Relaxed structures: Si0.84375Ge0.15625/Si0.5Ge0.5 on Si0.5Ge0.5(001)

Each layer is strained to the substrate's lattice, and an alloy is one quasirandom cell.

A superlattice of the two layers (Ge30Si66), relaxed in r2SCAN:
96
Lattice="7.8362 0 0 0 7.8362 0 0 0 32.782" pbc="T T T"
Si 3.892 3.914 0.644
Ge 3.917 0.005 0.655
Si 0.025 3.919 0.691
Si 0.001 7.835 0.705
Si 1.947 0.008 2.042
Si 1.97 3.91 2.026
Ge 5.865 3.921 2.025
Si 5.889 7.834 2.042
Si 5.875 1.938 3.393
Si 1.961 1.961 3.382
Si 1.985 5.876 3.359
Si 5.851 5.9 3.388
Si 0.001 1.959 4.722
Si 3.917 1.955 4.726
Ge 0.006 5.879 4.732
Si 3.913 5.883 4.735
Si 0.003 0.031 6.09
Si 3.915 0.007 6.074
Si 0 3.888 6.083
Si 3.919 3.912 6.067
Si 1.962 0.013 7.416
Si 5.875 0.012 7.417
Si 1.958 3.906 7.411
Si 5.878 3.907 7.412
Si 1.954 5.879 8.721
Si 5.882 5.875 8.726
Si 1.959 1.958 8.77
Si 5.878 1.962 8.775
Si 0.004 1.955 10.121
Si 3.914 1.978 10.1
Ge 0.003 5.883 10.118
Ge 3.915 5.857 10.097
Si 0.001 0.026 11.5
Ge 3.918 0.031 11.499
Si 0.024 3.893 11.468
Si 3.894 3.888 11.465
Si 1.959 3.907 12.822
Ge 5.876 3.903 12.825
Si 1.935 0.01 12.86
Si 5.902 0.014 12.862
Si 5.884 1.945 14.225
Si 1.952 1.969 14.193
Si 1.976 5.867 14.162
Si 5.86 5.891 14.176
Si 3.909 1.977 15.529
Si 3.919 5.858 15.514
Ge 7.835 5.851 15.539
Si 0.01 1.984 15.553
Ge 0.006 0.024 16.942
Si 0.001 3.895 16.927
Si 3.918 3.919 16.875
Ge 3.912 7.833 16.897
Si 1.974 3.937 18.236
Si 5.863 3.892 18.236
Si 5.863 0.024 18.294
Si 1.973 7.816 18.305
Ge 1.991 1.976 19.634
Si 5.844 1.974 19.62
Si 1.986 5.858 19.618
Ge 5.851 5.86 19.624
Si 3.949 1.99 21.014
Ge 7.802 1.991 21.014
Ge 0.033 5.844 21.015
Si 3.889 5.845 21.005
Ge 0 0 22.423
Si 0 3.917 22.421
Si 3.919 3.919 22.364
Ge 3.918 7.834 22.361
Ge 1.978 0.03 23.834
Ge 1.975 3.887 23.774
Ge 5.862 3.95 23.774
Ge 5.858 7.804 23.834
Si 1.991 1.977 25.216
Ge 5.847 1.977 25.215
Ge 1.989 5.859 25.217
Si 5.845 5.858 25.215
Ge 0.031 1.99 26.596
Si 3.891 1.992 26.597
Si 3.947 5.844 26.597
Ge 7.803 5.846 26.596
Ge 3.921 0 27.953
Ge 7.833 -0.001 28.012
Si 0 3.919 28.009
Si 3.919 3.918 27.965
Si 1.968 3.949 29.32
Si 5.868 3.888 29.322
Si 5.859 0.03 29.367
Si 1.976 7.806 29.355
Ge 1.984 1.964 30.686
Si 5.852 1.971 30.706
Si 1.986 5.871 30.698
Ge 5.849 5.865 30.698
Si 3.935 1.986 32.071
Ge 7.816 1.96 32.097
Ge 0.029 5.877 32.096
Si 3.891 5.852 32.08
